Relaxed structures: amorphous Fe66B17C9Mo8

A learned potential made each cell by melting and quenching, and DFT then relaxed it at 0 K.

A cell of the glass, with its volume free (B16C9Fe64Mo8), relaxed in r2SCAN:
97
Lattice="10.0868 0 0 0 10.0868 0 0 0 10.0868" pbc="T T T"
Fe 2.56 0.866 0.196
Fe 6.445 6.346 0.168
B 4.361 6.547 0.177
Fe 9.594 2.445 0.324
Fe 0.898 7.539 0.305
Fe 2.002 3.603 0.702
C 7.692 1.959 0.78
Fe 8.37 4.562 0.765
Fe 4.776 4.5 0.91
Fe 6.188 8.955 0.887
B 4.363 0.278 1.088
Fe 3.384 8.483 1.131
Fe 2.803 5.995 1.384
Fe 1.057 9.523 1.512
Fe 6.097 1.237 1.671
C 8.049 8.462 1.698
Mo 8.632 0.309 1.842
Fe 3.851 2.202 1.762
Fe 0.378 5.637 1.754
Fe 1.177 1.84 2.13
B 9.875 3.518 2.148
Fe 7.803 6.612 2.072
B 2.906 0.337 2.204
Fe 5.065 6.975 2.347
B 1.626 7.461 2.311
Fe 7.831 2.801 2.462
Fe 6.507 4.827 2.76
B 8.737 4.72 2.895
B 4.367 5.072 2.894
Fe 2.675 3.998 3.071
Mo 9.641 7.923 3.121
Fe 4.726 9.902 3.118
Fe 6.858 8.771 3.239
C 0.151 9.926 3.379
Mo 5.182 2.877 3.682
Fe 2.8 6.46 3.795
Fe 2.775 1.641 3.921
Fe 9.778 1.674 3.946
B 6.519 6.774 3.928
Mo 2.107 9.066 3.88
Fe 6.881 1.016 4.117
B 8.682 9.975 4.061
Mo 0.368 4.08 4.268
Fe 8.252 5.875 4.585
Fe 7.807 3.376 4.739
Fe 4.92 7.905 4.683
Fe 5.215 5.325 4.819
C 2.167 4.86 4.943
C 5.737 9.675 4.933
C 9.314 7.449 5.128
Fe 3.366 3.326 5.409
Fe 0.881 6.457 5.45
Fe 10.082 9.241 5.42
Fe 3.863 0.112 5.478
Fe 7.554 8.735 5.494
Fe 8.533 1.188 5.843
C 9.803 2.814 5.783
Fe 1.309 1.376 6.049
C 1.889 9.526 6.107
B 6.952 4.592 6.173
Fe 2.819 7.817 6.23
Fe 6.592 6.609 6.32
C 4.591 6.781 6.269
Fe 3.209 5.49 6.521
Fe 1.38 3.855 6.698
Fe 6.293 0.462 6.77
Mo 9.12 4.65 6.826
Fe 8.884 7.212 6.994
Fe 4.166 1.734 7.104
Fe 4.932 8.624 7.144
Fe 7.346 2.752 7.251
Fe 5.278 3.946 7.385
B 3.248 3.535 7.529
Fe 8.696 9.714 7.564
Fe 9.632 2.144 7.808
Fe 1.188 6.132 7.849
Mo 0.773 8.594 7.752
Fe 2.819 10.08 7.898
Fe 5.002 6.326 8.201
B 5.797 1.893 8.316
Fe 7.135 5.243 8.287
Fe 6.94 8.171 8.426
Fe 1.845 2.272 8.515
B 8.509 3.727 8.826
Fe 2.939 7.438 8.94
Fe 0.423 4.159 9.064
Fe 3.187 4.89 9.081
Fe 4.92 0.038 9.167
Mo 7.428 0.746 9.287
Fe 9.186 6.201 9.288
Fe 4.109 2.585 9.378
B 5.01 7.998 9.443
Fe 0.2 0.312 9.452
B 1.933 9.137 9.636
Fe 6.569 3.3 9.791
B 1.447 5.665 9.909
Fe 8.736 8.464 9.98

A cell of the glass, with its volume free (B18C9Fe68Mo8), relaxed in r2SCAN:
103
Lattice="10.255 0 0 0 10.255 0 0 0 10.255" pbc="T T T"
Fe 3.709 9.628 0.05
Fe 3.4 5.565 0.149
B 1.112 5.952 0.097
C 6.5 6.553 0.186
Fe 9.489 8.609 0.194
Fe 0.003 4.198 0.495
Fe 5.108 7.8 0.543
Fe 6.71 2.805 0.799
Fe 2.282 7.717 0.762
Fe 2.739 3.259 1.082
Mo 9.308 1.767 1.302
Fe 7.539 7.526 1.423
B 7.193 0.912 1.508
Fe 4.87 1.24 1.494
Fe 9.718 6.506 1.482
C 0.185 0.06 1.554
B 4.732 3.518 1.563
Fe 5.779 5.399 1.639
Fe 2.115 0.97 1.813
B 3.888 6.833 1.933
Fe 1.608 5.622 2.027
Fe 6.176 9.457 2.158
Fe 8.606 9.734 2.251
Fe 8.007 4.139 2.358
Fe 3.659 9.056 2.406
Fe 0.685 8.653 2.473
Fe 0.989 3.329 2.718
B 6.035 3.437 2.743
Fe 3.719 4.926 2.909
C 3.505 0.717 3.128
B 7.331 6.042 3.086
Fe 7.22 1.708 3.332
C 0.526 6.806 3.334
Fe 4.263 2.605 3.425
B 9.265 2.726 3.406
Fe 0.289 1.041 3.454
Fe 8.728 7.663 3.461
Fe 2.556 7.237 3.576
Mo 5.433 7.345 3.56
Fe 9.628 5.219 3.706
Fe 5.77 4.883 4.227
Fe 2.052 9.657 4.2
Mo 4.878 0.007 4.447
Fe 7.456 9.602 4.357
Fe 1.623 5.183 4.494
B 9.973 9.714 4.484
Fe 2.55 1.655 4.726
B 3.808 6.035 4.736
Fe 8.236 3.774 4.906
Fe 0.534 3.024 5.097
Fe 8.8 1.445 5.205
Fe 6.029 2.676 5.187
Fe 7.715 6.21 5.204
Mo 0.259 7.672 5.247
C 8.316 8.049 5.439
Mo 3.523 3.905 5.547
Fe 3.67 8.122 5.483
C 6.725 4.589 5.921
B 3.071 10.213 5.897
Fe 0.906 0.383 6.152
Fe 5.149 6.078 6.293
Fe 6.546 0.69 6.384
Fe 2.298 6.369 6.443
Mo 6.396 8.34 6.434
Fe 8.875 9.735 6.4
B 1.561 4.281 6.514
Fe 9.854 5.106 6.524
Fe 4.336 1.492 6.706
B 4.528 9.611 6.698
Fe 7.763 3.173 7.133
Fe 5.549 3.908 7.321
B 0.459 6.82 7.347
Fe 2.139 2.43 7.381
Fe 10.01 2.508 7.353
Fe 8.788 7.608 7.376
B 8.105 1.176 7.598
Fe 7.527 5.582 7.589
Fe 0.702 8.834 7.933
Fe 2.774 10.122 7.906
B 3.989 2.935 8.044
Fe 3.396 4.946 7.952
B 7.493 9.726 7.971
C 1.058 0.879 8.173
Mo 4.094 7.713 8.19
B 9.276 4.304 8.447
Fe 1.092 4.575 8.514
Fe 6.023 1.873 8.646
Fe 5.414 9.884 8.596
Fe 9.497 0.353 8.789
Fe 1.824 6.878 8.792
C 6.689 3.817 8.984
Fe 5.528 5.801 9.016
Fe 9.676 6.338 9.145
Fe 7.067 7.849 9.071
B 2.734 3.457 9.24
C 2.394 8.646 9.182
Fe 8.444 2.525 9.351
Fe 3.531 1.499 9.499
Fe 1.001 2.268 9.693
Fe 4.794 3.643 9.816
Fe 1.244 10.095 10.089
Fe 7.396 10.144 10.067
Mo 7.825 5.024 10.201

A cell of the glass, with its volume free (B16C9Fe64Mo8), relaxed in r2SCAN:
97
Lattice="10.0625 0 0 0 10.0625 0 0 0 10.0625" pbc="T T T"
Fe 8.222 8.18 0.016
Fe 5.943 7.065 0.104
Fe 0.206 2.282 0.292
Fe 4.938 3.505 0.289
B 1.966 5.766 0.328
B 6.156 1.606 0.476
Fe 2.482 0.811 0.641
Fe 8.234 5.497 0.566
Fe 8.309 0.732 0.805
Mo 5.287 9.524 1.032
B 8.97 3.627 1.137
Fe 7.014 3.251 1.477
Fe 0.524 4.768 1.566
B 9.472 6.751 1.648
Fe 3.829 6.908 1.631
B 0.212 0.804 1.741
Fe 0.206 8.772 1.738
Fe 4.47 1.885 1.767
Fe 3.037 4.594 1.888
Fe 5.84 5.398 1.893
Fe 1.527 6.817 2.095
Fe 1.634 2.513 2.213
Fe 2.864 9.039 2.336
Fe 7.59 7.385 2.4
C 4.675 3.765 2.483
C 6.692 9.145 2.528
C 2.946 1.01 2.581
Fe 6.669 1.085 2.615
Fe 8.542 4.943 2.965
Mo 9.202 2.411 3.117
Mo 5.114 7.825 3.3
Fe 8.805 9.747 3.289
Fe 6.184 3.373 3.634
Fe 4.403 0.287 3.699
Fe 1.347 0.479 3.715
B 2.822 7.038 3.719
Fe 9.794 7.184 3.669
B 1.429 8.237 3.671
Fe 4.167 5.324 3.843
Mo 3.468 2.713 3.995
Mo 1.37 4.797 4.063
C 8.123 6.532 4.106
Fe 6.705 9.548 4.41
B 7.573 1.384 4.464
Fe 6.552 5.651 4.472
C 9.63 3.809 4.576
B 0.207 8.964 4.805
Fe 2.917 8.712 4.935
B 2.926 0.76 5.202
Fe 1.212 2.466 5.343
Fe 5.648 1.749 5.363
Fe 7.767 3.285 5.411
Fe 9.15 5.465 5.438
Fe 9.312 0.707 5.466
Fe 8.323 7.9 5.515
B 2.888 3.947 5.703
Fe 5.297 7.272 5.698
Fe 5.02 4.244 5.841
Fe 3.077 6.052 5.885
Fe 0.95 7.284 5.942
C 6.562 8.681 6.08
Fe 4.749 9.624 6.057
Fe 7.244 0.376 6.607
Fe 3.598 1.929 6.745
Mo 1.391 10.008 6.706
Fe 1.225 4.633 6.757
C 0.244 1.742 6.873
Fe 7.126 5.416 6.869
Fe 9.28 3.462 7.258
Fe 3.035 8.144 7.273
B 5.391 0.979 7.452
C 5.454 4.655 7.635
Fe 9.173 8.846 7.618
Fe 6.246 2.829 7.661
Fe 9.444 6.38 7.67
Fe 4.714 6.484 7.816
Fe 6.883 7.974 7.811
Fe 3.57 4.046 7.859
B 0.996 7.954 8.039
Fe 9.05 1.154 8.159
Fe 1.647 2.059 8.277
Fe 2.033 6.12 8.289
Fe 4.653 9.264 8.458
B 2.7 0.146 8.629
B 8.319 4.808 8.575
B 7.636 6.423 8.862
Fe 6.804 0.513 8.951
Fe 4.276 1.561 9.162
Fe 0.2 4.494 9.259
Fe 6.34 4.871 9.256
Fe 7.954 2.916 9.435
C 6.337 8.833 9.462
Mo 0.587 9.749 9.531
Fe 3.959 5.607 9.817
Mo 2.662 8.152 9.826
Fe 0.31 6.999 9.887
Fe 2.382 3.56 9.965

A cell of the glass, with its volume free (B18C9Fe68Mo8), relaxed in r2SCAN:
103
Lattice="10.2517 0 0 0 10.2517 0 0 0 10.2517" pbc="T T T"
Fe 9.272 7.263 0.03
Fe 6.943 5.794 0.205
Fe 6.86 8.27 0.17
Fe 6.721 3.281 0.295
Fe 6.637 0.54 0.359
Fe 0.801 5.445 0.393
C 8.703 3.408 0.559
Fe 3.01 8.687 0.606
B 9.705 0.837 0.726
Fe 2.434 1.301 0.7
Fe 0.281 2.79 0.752
Fe 0.71 9.514 0.899
Fe 4.748 4.785 1.004
Fe 4.889 7.119 1.004
Fe 4.831 2.362 1.634
Fe 8.987 4.938 1.746
Fe 2.599 6.489 1.683
C 6.585 1.868 1.8
Mo 8.585 9.467 1.844
Fe 8.406 2.053 1.884
Mo 2.568 3.887 1.867
Fe 4.397 10.093 1.926
Fe 7.717 7.161 2.095
Fe 0.245 7.295 2.053
B 1.57 2.039 2.449
Fe 6.514 5.048 2.587
B 1.012 5.366 2.574
B 3.583 8.124 2.627
B 3.243 1.759 2.701
Fe 5.753 8.246 2.833
Fe 0 0.976 2.93
Fe 6.445 0.319 2.999
B 0.415 9.12 3.032
Fe 2.287 10.125 3.036
Fe 0.181 3.453 3.225
B 8.286 5.975 3.512
Fe 4.387 6.148 3.542
C 7.472 8.842 3.508
Fe 6.712 2.619 3.632
C 8.784 2.457 3.723
Fe 4.333 3.559 3.801
Fe 10.132 5.736 4.21
Mo 1.96 7.619 4.182
Fe 4.497 1.164 4.285
Fe 2.19 5.028 4.346
Mo 9.164 8.108 4.306
Fe 4.224 8.95 4.447
Fe 8.369 0.609 4.475
Fe 2.063 2.118 4.548
Fe 8.21 4.249 4.5
Fe 6.582 6.785 4.514
B 6.038 4.578 4.59
Fe 0.475 10.006 4.989
C 6.443 1.089 5.083
Fe 9.896 2.368 5.333
C 3.055 3.625 5.268
Fe 6.58 9.294 5.278
Fe 2.666 10.171 5.823
Fe 6.132 2.874 5.935
Fe 4.421 4.976 5.953
B 0.924 5.858 5.978
C 2.993 8.163 5.993
Fe 4.927 7.555 6.273
B 9.62 0.662 6.414
B 1.123 1.28 6.363
Fe 9.55 4.432 6.426
Fe 9.148 6.705 6.368
Fe 4.996 0.45 6.537
B 7.088 7.672 6.527
Fe 0.994 7.968 6.528
Mo 6.924 5.409 6.597
Fe 3.962 2.705 6.669
Fe 1.684 3.888 6.682
Fe 8.748 9.046 6.711
Fe 7.644 1.024 6.861
Fe 2.768 6.316 7.041
Fe 7.798 3.311 7.742
Fe 0.634 9.895 7.811
Fe 10.203 2.075 7.886
B 3.273 4.26 8.031
Mo 3.35 8.797 8.048
Mo 2.553 1.389 8.119
B 0.08 3.994 8.178
Fe 0.507 5.96 8.172
B 9.821 7.934 8.152
Mo 6.269 9.224 8.153
Fe 5.351 4.26 8.382
Fe 7.911 7.116 8.402
Fe 5.828 1.848 8.461
C 7.091 5.25 8.615
Fe 5.337 6.682 8.646
C 7.362 0.573 8.775
Fe 1.674 3.579 9.271
Fe 8.924 9.594 9.326
Fe 8.918 4.706 9.422
Fe 1.254 7.861 9.407
Fe 3.103 5.791 9.547
B 2.035 9.981 9.504
B 0.665 0.971 9.635
Fe 8.577 1.842 9.555
Fe 4.327 0.356 9.719
Fe 3.936 2.992 9.721
B 4.843 8.505 9.733
